Relaxed crystal structures

Cu2Hf2O5 (Immm), relaxed in r2SCAN:
{"group": "Immm", "cell": {"a": 3.245, "b": 4.093, "c": 16.831}, "sites": [["Cu", "4i", 0, 0, 0.2766], ["Hf", "4j", 0.5, 0, 0.0951], ["O", "2a", 0, 0, 0], ["O", "4i", 0, 0, 0.1668], ["O", "4i", 0, 0, 0.3908]]}

Cu2Hf2O5 (C2/m), relaxed in r2SCAN:
{"group": "C2/m", "cell": {"a": 12.932, "b": 3.237, "c": 5.976, "beta": 81.12}, "sites": [["Hf", "4i", 0.1339, 0, 0.1101], ["Cu", "4i", 0.6638, 0, 0.5914], ["O", "2a", 0, 0, 0], ["O", "4i", 0.6135, 0, 0.3219], ["O", "4i", 0.305, 0, 0.1173]]}

Cu2Hf2O5 (P-1), relaxed in r2SCAN:
{"group": "P-1", "cell": {"a": 5.004, "b": 5.284, "c": 32.744, "alpha": 90.6, "beta": 100.33, "gamma": 90.69}, "sites": [["Hf", "2i", 0.2836, 0.4608, 0.0337], ["Hf", "2i", 0.7307, 0.9616, 0.0467], ["Hf", "2i", 0.3017, 0.0515, 0.1142], ["Hf", "2i", 0.7516, 0.5477, 0.1267], ["Hf", "2i", 0.3202, 0.4755, 0.1944], ["Hf", "2i", 0.7704, 0.9729, 0.2058], ["Hf", "2i", 0.337, 0.0794, 0.2699], ["Hf", "2i", 0.8247, 0.5499, 0.2855], ["O", "2i", 0.5551, 0.2392, 0.0028], ["O", "2i", 0.9261, 0.6507, 0.0276], ["O", "2i", 0.0913, 0.1514, 0.053], ["O", "2i", 0.4594, 0.7446, 0.0778], ["O", "2i", 0.5745, 0.2673, 0.0827], ["O", "2i", 0.9408, 0.8637, 0.1085], ["O", "2i", 0.1137, 0.3701, 0.132], ["O", "2i", 0.4803, 0.7708, 0.1586], ["O", "2i", 0.5918, 0.2496, 0.1624], ["O", "2i", 0.9578, 0.6496, 0.1888], ["O", "2i", 0.1407, 0.1385, 0.2072], ["O", "2i", 0.5092, 0.7551, 0.2413], ["O", "2i", 0.6195, 0.2768, 0.2408], ["O", "2i", 0.9883, 0.8859, 0.2674], ["O", "2i", 0.155, 0.4043, 0.2762], ["O", "2i", 0.6069, 0.2511, 0.321], ["O", "2i", 0.9813, 0.6694, 0.3446], ["O", "2i", 0.1824, 0.2465, 0.4068], ["O", "2i", 0.6541, 0.7473, 0.4143], ["O", "2i", 0.738, 0.2476, 0.4991], ["Cu", "2i", 0.806, 0.9735, 0.3395], ["Cu", "2i", 0.4147, 0.2465, 0.3665], ["Cu", "2i", 0.3274, 0.7345, 0.3751], ["Cu", "2i", 0.9117, 0.4931, 0.4102], ["Cu", "2i", 0.9197, 1.0066, 0.4166], ["Cu", "2i", 0.462, 0.2487, 0.4526], ["Cu", "2i", 0.4593, 0.7486, 0.4578], ["Cu", "1b", 0, 0, 0.5], ["Cu", "1g", 0, 0.5, 0.5]]}

Cu2Hf2O5 (P1), relaxed in r2SCAN:
{"group": "P1", "cell": {"a": 4.984, "b": 5.272, "c": 30.081, "alpha": 90.44, "beta": 90.86, "gamma": 89.24}, "sites": [["Hf", "1a", 0.267, 0.03, 0.042], ["Hf", "1a", 0.6746, 0.4893, 0.041], ["Hf", "1a", 0.708, 0.9359, 0.1273], ["Hf", "1a", 0.233, 0.446, 0.1277], ["Hf", "1a", 0.245, 0.0141, 0.2104], ["Hf", "1a", 0.7051, 0.5104, 0.2121], ["Hf", "1a", 0.7146, 0.949, 0.2956], ["Hf", "1a", 0.2487, 0.4477, 0.2955], ["Hf", "1a", 0.2572, 0.0184, 0.3796], ["Hf", "1a", 0.7159, 0.5186, 0.3796], ["Hf", "1a", 0.7365, 0.9535, 0.4642], ["Hf", "1a", 0.2577, 0.4541, 0.4643], ["Hf", "1a", 0.2968, 0.0233, 0.5473], ["Hf", "1a", 0.7075, 0.522, 0.5476], ["O", "1a", 0.4243, 0.2886, 0.0017], ["O", "1a", 0.5253, 0.7906, 0.0047], ["O", "1a", 0.4204, 0.7296, 0.0853], ["O", "1a", 0.5065, 0.2345, 0.0854], ["O", "1a", 0.5215, 0.2135, 0.1694], ["O", "1a", 0.4364, 0.712, 0.1694], ["O", "1a", 0.4352, 0.7477, 0.2535], ["O", "1a", 0.5185, 0.2452, 0.2536], ["O", "1a", 0.5256, 0.2178, 0.3378], ["O", "1a", 0.4416, 0.7182, 0.3376], ["O", "1a", 0.4501, 0.7541, 0.4221], ["O", "1a", 0.5323, 0.2539, 0.4219], ["O", "1a", 0.5402, 0.2276, 0.5048], ["O", "1a", 0.4588, 0.7279, 0.5047], ["O", "1a", 0.4852, 0.772, 0.5883], ["O", "1a", 0.5276, 0.2708, 0.5879], ["O", "1a", -0.0578, 0.2242, 0.0256], ["O", "1a", 0.9069, 0.617, 0.0986], ["O", "1a", 0.0503, 0.1061, 0.1105], ["O", "1a", 0.0514, 0.3541, 0.1903], ["O", "1a", 0.9045, 0.8415, 0.1887], ["O", "1a", 0.9041, 0.6117, 0.2739], ["O", "1a", 0.0513, 0.112, 0.273], ["O", "1a", 0.058, 0.3535, 0.3574], ["O", "1a", 0.9121, 0.8543, 0.358], ["O", "1a", 0.9192, 0.6184, 0.4415], ["O", "1a", 0.0684, 0.1195, 0.442], ["O", "1a", 0.0672, 0.3586, 0.5283], ["O", "1a", 0.9353, 0.8584, 0.528], ["O", "1a", 0.7519, 0.2356, 0.703], ["O", "1a", 0.2715, 0.7299, 0.7028], ["O", "1a", 0.2826, 0.2364, 0.7979], ["O", "1a", 0.7595, 0.7419, 0.7974], ["O", "1a", 0.7585, 0.2448, 0.8942], ["O", "1a", 0.2771, 0.7391, 0.8906], ["Cu", "1a", 0.622, 0.2512, 0.646], ["Cu", "1a", 0.3967, 0.7502, 0.6462], ["Cu", "1a", 0.0115, 0.4833, 0.7044], ["Cu", "1a", 0.0124, -0.0167, 0.7043], ["Cu", "1a", 0.5101, 0.2365, 0.7495], ["Cu", "1a", 0.5221, 0.7365, 0.7492], ["Cu", "1a", 0.0201, 0.4883, 0.7979], ["Cu", "1a", 0.0206, -0.0105, 0.7979], ["Cu", "1a", 0.5188, 0.241, 0.8463], ["Cu", "1a", 0.5255, 0.7408, 0.8451], ["Cu", "1a", 0.0176, 0.4914, 0.8914], ["Cu", "1a", 0.0177, 0.9925, 0.8914], ["Cu", "1a", 0.5676, 0.2593, 0.9461], ["Cu", "1a", 0.4255, 0.765, 0.9465]]}

Cu2Hf2O5 (P-1), relaxed in r2SCAN:
{"group": "P-1", "cell": {"a": 4.008, "b": 3.999, "c": 59.96, "alpha": 90.7, "beta": 90.02, "gamma": 89.49}, "sites": [["Hf", "2i", 0.0001, 0.254, 0.0219], ["Hf", "2i", 0.5003, 0.2623, 0.0657], ["Hf", "2i", 0.5006, 0.7703, 0.1096], ["Hf", "2i", 0.0007, 0.7785, 0.1533], ["Hf", "2i", 0.001, 0.2866, 0.1972], ["Hf", "2i", 0.5011, 0.2945, 0.241], ["Hf", "2i", 0.502, 0.8024, 0.2849], ["Hf", "2i", 0.007, 0.8214, 0.3292], ["O", "2i", 0.0001, 0.7525, 0.0136], ["O", "2i", 0.0003, 0.2608, 0.0574], ["O", "2i", 0.5002, 0.2555, 0.0302], ["O", "2i", 0.5006, 0.2688, 0.1012], ["O", "2i", 0.5003, 0.7638, 0.074], ["O", "2i", 0.5007, 0.777, 0.1451], ["O", "2i", 0.0006, 0.7719, 0.1179], ["O", "2i", 0.0009, 0.785, 0.1889], ["O", "2i", 0.0007, 0.2801, 0.1617], ["O", "2i", 0.0011, 0.2929, 0.2327], ["O", "2i", 0.501, 0.2881, 0.2055], ["O", "2i", 0.501, 0.3008, 0.2765], ["O", "2i", 0.5014, 0.796, 0.2493], ["O", "2i", 0.4968, 0.8199, 0.32], ["O", "2i", 0.0015, 0.802, 0.2938], ["O", "2i", 0.9293, 0.3118, 0.336], ["O", "2i", 0.2234, 0.7645, 0.363], ["O", "2i", 0.7536, 0.2372, 0.4025], ["O", "2i", 0.2496, 0.7395, 0.4417], ["O", "2i", 0.7499, 0.2464, 0.4804], ["Cu", "2i", 0.5541, 0.4347, 0.3542], ["Cu", "2i", 0.4767, 0.9972, 0.3835], ["Cu", "2i", 1.0001, 0.5168, 0.3843], ["Cu", "2i", 1.0024, 0.9853, 0.4218], ["Cu", "2i", 0.5013, 0.4868, 0.4221], ["Cu", "2i", 0.4994, 0.9928, 0.4611], ["Cu", "2i", 0.9998, 0.493, 0.4611], ["Cu", "1b", 0, 0, 0.5], ["Cu", "1h", 0.5, 0.5, 0.5]]}

Cu2Hf2O5 (C2/c), relaxed in r2SCAN:
{"group": "C2/c", "cell": {"a": 3.996, "b": 119.426, "c": 4.034, "beta": 90.03}, "sites": [["Hf", "4e", 0, 0.0109, 0.25], ["Hf", "4e", 0, 0.533, 0.25], ["Hf", "4e", 0, 0.4452, 0.25], ["Hf", "4e", 0, 0.9232, 0.25], ["Hf", "4e", 0, 0.0986, 0.25], ["Hf", "4e", 0, 0.6207, 0.25], ["Hf", "4e", 0, 0.3576, 0.25], ["Hf", "4e", 0, 0.8352, 0.25], ["O", "4e", 0, 0.9932, 0.25], ["O", "4e", 0, 0.0288, 0.25], ["O", "4e", 0, 0.5151, 0.25], ["O", "4e", 0, 0.5507, 0.25], ["O", "4e", 0, 0.463, 0.25], ["O", "4e", 0, 0.4274, 0.25], ["O", "4e", 0, 0.9411, 0.25], ["O", "4e", 0, 0.9054, 0.25], ["O", "4e", 0, 0.0809, 0.25], ["O", "4e", 0, 0.1165, 0.25], ["O", "4e", 0, 0.6028, 0.25], ["O", "4e", 0, 0.6384, 0.25], ["O", "4e", 0, 0.3753, 0.25], ["O", "4e", 0, 0.3395, 0.25], ["O", "4e", 0, 0.8534, 0.25], ["O", "4e", 0, 0.1672, 0.25], ["O", "4e", 0, 0.8179, 0.25], ["O", "4e", 0, 0.7013, 0.25], ["O", "4e", 0, 0.7792, 0.25], ["O", "4e", 0, 0.7403, 0.25], ["Cu", "4e", 0, 0.6741, 0.25], ["Cu", "8f", 0.2445, 0.1917, -0.0004], ["Cu", "8f", 0.7502, 0.211, -0.0004], ["Cu", "8f", 0.25, 0.2305, 0], ["Cu", "4d", 0.25, 0.25, 0.5]]}

Cu2Hf2O5 (P-1), relaxed in r2SCAN:
{"group": "P-1", "cell": {"a": 5.599, "b": 8.44, "c": 6.111, "alpha": 100.89, "beta": 78.85, "gamma": 72.92}, "sites": [["Hf", "2i", 0.8106, 0.3892, -0.0082], ["Hf", "2i", 0.6182, 0.8024, -0.0249], ["O", "2i", 0.3389, 0.0218, 0.1986], ["O", "2i", 0.0766, 0.4331, 0.169], ["O", "2i", 0.8806, 0.8193, 0.1771], ["O", "2i", 0.6236, 0.2778, 0.2012], ["O", "2i", 0.4794, 0.6397, 0.174], ["Cu", "2i", 0.2354, 0.0851, 0.5125], ["Cu", "2i", 0.5763, 0.3044, 0.5098]]}

Cu2Hf2O5 (P21/c), relaxed in r2SCAN:
{"group": "P2_1/c", "cell": {"a": 27.621, "b": 5.75, "c": 6.033, "beta": 93.48}, "sites": [["Cu", "4e", 0.0003, 0.241, 0.2494], ["Cu", "4e", 0.0741, 0.003, 0.491], ["Cu", "4e", 0.0788, 0.0045, 0.0234], ["Cu", "4e", 0.1401, 0.6979, 0.2515], ["Hf", "4e", 0.1912, 0.1423, 0.3835], ["Hf", "4e", 0.2789, 0.6334, 0.6271], ["Hf", "4e", 0.3673, 0.1309, 0.8773], ["Hf", "4e", 0.4558, 0.6302, 0.1259], ["O", "4e", 0.0415, 0.0082, 0.755], ["O", "4e", 0.1212, 0.0032, 0.2764], ["O", "4e", 0.1659, 0.0828, 0.6924], ["O", "4e", 0.2259, 0.1131, 0.0756], ["O", "4e", 0.2427, 0.622, 0.9284], ["O", "4e", 0.3141, 0.618, 0.3223], ["O", "4e", 0.3319, 0.1187, 0.1817], ["O", "4e", 0.4026, 0.1196, 0.5728], ["O", "4e", 0.4204, 0.6196, 0.4304], ["O", "4e", 0.4911, 0.6197, 0.8212]]}
